Relaxed surfaces of LaNiGa (P4/nmm)

Miller indices refer to the conventional cell with roughly a = 4.2 Å, c = 7.1 Å. A slab's termination, or an adsorbate's site, needn't be the most stable one. Unless it was free, the lattice is the bulk crystal's, which may come from another functional.

A (001) slab (4 Ga, 4 La and 4 Ni atoms), relaxed in r2SCAN:
12
Lattice="4.2615 0 0 0 4.2615 0 0 0 27.0098" pbc="T T F"
La 3.196 3.196 7.852
Ga 1.065 1.065 8.75
Ni 3.196 1.065 9.958
Ni 1.065 3.196 9.958
Ga 3.196 3.196 11.19
La 1.065 1.065 12.143
La 3.196 3.196 14.866
Ga 1.065 1.065 15.82
Ni 3.196 1.065 17.051
Ni 1.065 3.196 17.051
Ga 3.196 3.196 18.259
La 1.065 1.065 19.157
